Relaxed structures: C2/m Ga4GeO8(001) on Pnnm FeAs2(101)

4 cells of Ga4GeO8(001) on 2 of FeAs2(101), with [010] along [010]; the film is strained by −1.0% and −2.0% in the plane and +1.2% along its normal. The learned potential PET-MAD placed the film on the substrate, for up to three pairs of terminations. DFT then relaxed up to 6 Å on each side of the interface, with the rest of the substrate held and the rest of the film rigid, and the same atoms of each slab alone.

The interface (72 As, 36 Fe, 48 Ga, 12 Ge and 96 O atoms), relaxed in r2SCAN+rVV10:
264
Lattice="5.9521 0 0 0 11.9447 0 0 0 60.48" pbc="T T F"
As 0.867 1.219 7.736
As 2.109 4.206 7.73
As 0.867 7.192 7.736
As 2.109 10.178 7.73
Fe 2.918 2.101 8.16
Fe 0.061 5.087 8.158
Fe 2.918 8.074 8.16
Fe 0.061 11.059 8.158
As 5.118 2.955 8.306
As 3.812 5.944 8.306
As 5.118 8.928 8.306
As 3.812 11.916 8.306
As 2.159 2.828 10.173
As 0.819 5.809 10.174
As 2.159 8.8 10.173
As 0.819 11.782 10.174
Fe 2.988 0.652 10.606
Fe 5.941 3.637 10.608
Fe 2.988 6.624 10.606
Fe 5.941 9.609 10.608
As 5.124 1.507 11.011
As 3.806 4.496 11.012
As 5.124 7.479 11.011
As 3.806 10.468 11.012
As 2.158 1.445 12.648
As 0.818 4.431 12.648
As 2.158 7.417 12.648
As 0.818 10.403 12.648
Fe 0 2.266 13.097
Fe 2.976 5.252 13.097
Fe 0 8.238 13.097
Fe 2.976 11.224 13.097
As 5.134 0.1 13.546
As 3.794 3.087 13.546
As 5.134 6.073 13.546
As 3.794 9.059 13.546
As 2.158 0.072 15.161
As 0.818 3.058 15.161
As 2.158 6.044 15.161
As 0.818 9.03 15.161
Fe 0 0.893 15.61
Fe 2.976 3.879 15.61
Fe 0 6.865 15.61
Fe 2.976 9.851 15.61
As 3.794 1.714 16.058
As 5.134 4.7 16.058
As 3.794 7.686 16.058
As 5.134 10.672 16.058
As 0.818 1.685 17.674
As 2.158 4.671 17.674
As 0.818 7.657 17.674
As 2.158 10.643 17.674
Fe 2.976 2.506 18.123
Fe 0 5.492 18.123
Fe 2.976 8.478 18.123
Fe 0 11.464 18.123
As 3.794 0.341 18.571
As 5.134 3.327 18.571
As 3.794 6.313 18.571
As 5.134 9.299 18.571
As 0.818 0.312 20.187
As 2.158 3.298 20.187
As 0.818 6.284 20.187
As 2.158 9.27 20.187
Fe 2.976 1.133 20.636
Fe 0 4.119 20.636
Fe 2.976 7.105 20.636
Fe 0 10.091 20.636
As 5.134 1.954 21.084
As 3.794 4.94 21.084
As 5.134 7.926 21.084
As 3.794 10.912 21.084
As 2.158 1.925 22.7
As 0.818 4.911 22.7
As 2.158 7.897 22.7
As 0.818 10.884 22.7
Fe 0 2.746 23.149
Fe 2.976 5.732 23.149
Fe 0 8.718 23.149
Fe 2.976 11.705 23.149
As 5.134 0.581 23.597
As 3.794 3.567 23.597
As 5.134 6.553 23.597
As 3.794 9.539 23.597
As 2.155 0.522 25.227
As 0.831 3.518 25.208
As 2.183 6.506 25.23
As 0.839 9.486 25.21
Fe 0 1.368 25.64
Fe 2.972 4.354 25.668
Fe 0.036 7.331 25.667
Fe 2.977 10.328 25.674
As 3.772 2.171 26.094
As 5.147 5.178 26.092
As 3.817 8.15 26.123
As 5.138 11.141 26.054
As 0.777 2.05 27.725
As 2.135 5.044 27.806
As 0.911 8.006 27.762
As 2.146 10.993 27.86
Fe 5.919 11.864 28.039
Fe 2.905 2.92 28.089
Fe 5.926 5.869 28.138
Fe 3.072 8.926 28.152
As 5.244 9.667 28.512
As 3.833 0.776 28.627
As 5.017 3.673 28.552
As 3.826 6.71 28.648
O 2.001 2.919 30.091
O 2.889 9.005 30.184
O 5.876 9.159 30.28
O 5.066 3.197 30.371
Ga 4.675 1.347 30.945
Ga 0.176 7.397 30.95
O 0.303 5.477 31.011
Ga 3.174 7.287 30.968
Ga 1.776 1.372 31.079
O 1.699 11.442 31.142
Ga 1.732 4.295 31.277
O 3.176 5.375 31.437
Ga 3.17 10.325 31.37
O 4.63 11.397 31.44
Ga 4.757 4.546 31.589
Ga 0.21 10.471 31.557
O 0.228 1.563 32.076
O 3.266 1.669 32.125
O 4.666 7.541 32.098
O 1.659 7.591 32.052
O 1.675 3.569 33.054
O 3.171 9.538 33.099
O 4.74 3.626 33.19
O 0.23 9.558 33.16
Ge 0.238 2.489 33.713
Ge 3.213 2.525 33.728
Ge 1.704 8.444 33.707
Ge 4.667 8.456 33.712
O 0.211 7.332 34.247
O 3.187 7.328 34.243
O 1.73 1.378 34.251
O 4.7 1.391 34.266
O 0.238 3.218 35.401
O 3.197 3.254 35.388
O 1.713 9.183 35.394
O 4.682 9.192 35.389
Ga 1.714 0.549 35.889
Ga 4.69 0.549 35.889
Ga 0.226 6.521 35.889
Ga 3.202 6.521 35.889
O 1.714 5.505 36.069
O 4.69 5.505 36.069
O 0.226 11.477 36.069
O 3.202 11.477 36.069
Ga 1.713 3.643 36.525
Ga 4.689 3.643 36.525
Ga 0.225 9.616 36.525
Ga 3.201 9.616 36.525
O 1.713 1.762 37.31
O 4.689 1.762 37.31
O 0.225 7.734 37.31
O 3.201 7.734 37.31
O 0.225 3.875 37.887
O 3.201 3.875 37.887
O 1.713 9.847 37.887
O 4.689 9.847 37.887
Ga 0.225 1.992 38.672
Ga 3.201 1.992 38.672
Ga 1.713 7.965 38.672
Ga 4.689 7.965 38.672
O 0.225 0.131 39.128
O 3.202 0.131 39.128
O 1.714 6.104 39.128
O 4.689 6.104 39.128
Ga 0.225 5.087 39.309
Ga 3.202 5.087 39.309
Ga 1.714 11.06 39.309
Ga 4.689 11.06 39.309
O 1.713 2.434 39.797
O 4.689 2.434 39.797
O 0.225 8.407 39.797
O 3.201 8.407 39.797
O 0.226 4.283 40.967
O 3.202 4.283 40.967
O 1.714 10.255 40.967
O 4.69 10.255 40.967
Ge 1.714 3.151 41.488
Ge 4.69 3.151 41.488
Ge 0.226 9.123 41.488
Ge 3.202 9.123 41.488
O 0.226 2.019 42.008
O 3.202 2.019 42.008
O 1.714 7.992 42.008
O 4.69 7.992 42.008
O 1.713 3.869 43.177
O 4.689 3.869 43.177
O 0.225 9.841 43.177
O 3.201 9.841 43.177
Ga 0.226 1.215 43.667
Ga 3.202 1.215 43.667
Ga 1.714 7.187 43.667
Ga 4.69 7.187 43.667
O 1.714 0.198 43.847
O 4.69 0.198 43.847
O 0.226 6.171 43.847
O 3.202 6.171 43.847
Ga 0.225 4.31 44.303
Ga 3.201 4.31 44.303
Ga 1.713 10.282 44.303
Ga 4.689 10.282 44.303
O 0.225 2.427 45.088
O 3.201 2.427 45.088
O 1.713 8.4 45.088
O 4.689 8.4 45.088
O 1.713 4.541 45.666
O 4.689 4.541 45.666
O 0.225 10.513 45.666
O 3.201 10.513 45.666
Ga 1.713 2.658 46.451
Ga 4.689 2.658 46.451
Ga 0.225 8.631 46.451
Ga 3.201 8.631 46.451
O 1.714 0.797 46.907
O 4.689 0.797 46.907
O 0.225 6.77 46.907
O 3.202 6.77 46.907
Ga 1.714 5.753 47.087
Ga 4.689 5.753 47.087
Ga 0.225 11.726 47.087
Ga 3.202 11.726 47.087
O 0.225 3.1 47.575
O 3.201 3.1 47.575
O 1.713 9.073 47.575
O 4.689 9.073 47.575
O 1.712 4.906 48.677
O 4.688 4.906 48.677
O 0.224 10.878 48.677
O 3.2 10.878 48.677
Ge 0.225 3.851 49.269
Ge 3.201 3.851 49.269
Ge 1.712 9.824 49.269
Ge 4.689 9.824 49.269
O 1.712 2.834 50.018
O 4.689 2.834 50.018
O 0.224 8.806 50.018
O 3.201 8.806 50.018
O 0.225 5.073 50.707
O 3.201 5.073 50.707
O 1.713 11.045 50.707
O 4.689 11.045 50.707
Ga 1.712 5.215 51.779
Ga 4.688 5.215 51.779
Ga 0.224 11.187 51.779
Ga 3.2 11.187 51.779
Ga 1.714 2.244 51.883
Ga 4.69 2.244 51.883
Ga 0.226 8.217 51.883
Ga 3.202 8.217 51.883
O 0.225 1.122 52.118
O 3.201 1.122 52.118
O 1.713 7.094 52.118
O 4.689 7.094 52.118
O 1.714 3.763 52.827
O 4.69 3.763 52.827
O 0.226 9.735 52.827
O 3.202 9.735 52.827

The strained slab of C2/m Ga4GeO8(001) alone (48 Ga, 12 Ge and 96 O atoms), relaxed in r2SCAN+rVV10:
156
Lattice="5.9521 0 0 0 11.9447 0 0 0 35.84" pbc="T T F"
O 1.749 2.353 6.581
O 4.724 2.353 6.581
O 0.261 8.326 6.581
O 3.236 8.326 6.582
O 0.262 5.005 7.283
O 3.238 5.005 7.283
O 1.75 10.977 7.283
O 4.726 10.977 7.283
Ga 1.75 3.881 7.509
Ga 4.726 3.881 7.509
Ga 0.262 9.853 7.51
Ga 3.238 9.853 7.51
Ga 1.749 0.903 7.637
Ga 4.725 0.903 7.637
Ga 0.261 6.875 7.637
Ga 3.238 6.875 7.637
O 0.261 1.051 8.715
O 3.237 1.051 8.715
O 1.75 7.024 8.715
O 4.726 7.024 8.715
O 1.75 3.297 9.37
O 4.726 3.298 9.37
O 0.262 9.271 9.371
O 3.237 9.27 9.371
Ge 0.262 2.304 10.135
Ge 3.238 2.303 10.135
Ge 1.75 8.276 10.135
Ge 4.726 8.276 10.135
O 1.75 1.26 10.757
O 4.726 1.26 10.757
O 0.262 7.232 10.757
O 3.238 7.233 10.757
O 0.262 3.131 11.783
O 3.238 3.131 11.783
O 1.75 9.105 11.783
O 4.726 9.105 11.783
Ga 1.75 0.377 12.327
Ga 4.726 0.377 12.327
Ga 0.262 6.35 12.327
Ga 3.238 6.35 12.327
O 1.75 5.333 12.507
O 4.726 5.333 12.507
O 0.262 11.306 12.507
O 3.238 11.306 12.507
Ga 1.75 3.472 12.963
Ga 4.726 3.472 12.963
Ga 0.262 9.445 12.963
Ga 3.238 9.445 12.963
O 1.75 1.59 13.748
O 4.726 1.59 13.748
O 0.262 7.563 13.748
O 3.238 7.563 13.748
O 0.262 3.703 14.326
O 3.238 3.703 14.326
O 1.75 9.676 14.326
O 4.726 9.676 14.326
Ga 0.262 1.821 15.111
Ga 3.238 1.821 15.111
Ga 1.75 7.794 15.111
Ga 4.726 7.794 15.111
O 1.75 5.932 15.567
O 4.726 5.932 15.567
O 0.262 11.905 15.567
O 3.238 11.905 15.567
Ga 0.262 4.916 15.747
Ga 3.238 4.916 15.747
Ga 1.75 10.889 15.747
Ga 4.726 10.889 15.747
O 1.75 2.263 16.235
O 4.726 2.263 16.235
O 0.262 8.236 16.235
O 3.238 8.236 16.235
O 0.262 4.111 17.406
O 3.238 4.111 17.406
O 1.75 10.084 17.406
O 4.726 10.084 17.406
Ge 1.75 2.979 17.926
Ge 4.726 2.979 17.926
Ge 0.262 8.952 17.926
Ge 3.238 8.952 17.926
O 0.262 1.848 18.447
O 3.238 1.848 18.447
O 1.75 7.82 18.447
O 4.726 7.82 18.447
O 1.75 3.697 19.616
O 4.726 3.697 19.616
O 0.262 9.67 19.616
O 3.238 9.67 19.616
Ga 0.262 1.043 20.105
Ga 3.238 1.043 20.105
Ga 1.75 7.016 20.105
Ga 4.726 7.016 20.105
O 1.75 0.027 20.285
O 4.726 0.027 20.285
O 0.262 5.999 20.285
O 3.238 5.999 20.285
Ga 0.262 4.138 20.741
Ga 3.238 4.138 20.741
Ga 1.75 10.111 20.741
Ga 4.726 10.111 20.741
O 0.262 2.256 21.527
O 3.238 2.256 21.527
O 1.75 8.229 21.527
O 4.726 8.229 21.527
O 1.75 4.369 22.104
O 4.726 4.369 22.104
O 0.262 10.342 22.104
O 3.238 10.342 22.104
Ga 1.75 2.487 22.889
Ga 4.726 2.487 22.889
Ga 0.262 8.459 22.889
Ga 3.238 8.459 22.889
O 1.75 0.626 23.345
O 4.726 0.626 23.345
O 0.262 6.598 23.345
O 3.238 6.598 23.345
Ga 1.75 5.582 23.526
Ga 4.726 5.582 23.526
Ga 0.262 11.554 23.526
Ga 3.238 11.554 23.526
O 0.262 2.929 24.014
O 3.238 2.929 24.014
O 1.75 8.902 24.014
O 4.726 8.902 24.014
O 1.749 4.735 25.116
O 4.725 4.735 25.116
O 0.261 10.707 25.116
O 3.237 10.707 25.116
Ge 0.261 3.68 25.707
Ge 3.237 3.68 25.707
Ge 1.749 9.652 25.707
Ge 4.725 9.652 25.707
O 1.749 2.663 26.456
O 4.725 2.663 26.456
O 0.261 8.635 26.456
O 3.237 8.635 26.456
O 0.261 4.901 27.145
O 3.237 4.901 27.145
O 1.749 10.874 27.145
O 4.725 10.874 27.145
Ga 1.749 5.044 28.218
Ga 4.725 5.044 28.218
Ga 0.261 11.016 28.218
Ga 3.237 11.016 28.218
Ga 1.75 2.073 28.322
Ga 4.726 2.073 28.322
Ga 0.262 8.045 28.322
Ga 3.238 8.045 28.322
O 0.262 0.95 28.557
O 3.238 0.95 28.557
O 1.75 6.923 28.557
O 4.726 6.923 28.557
O 1.751 3.591 29.266
O 4.727 3.591 29.266
O 0.262 9.564 29.266
O 3.239 9.564 29.266
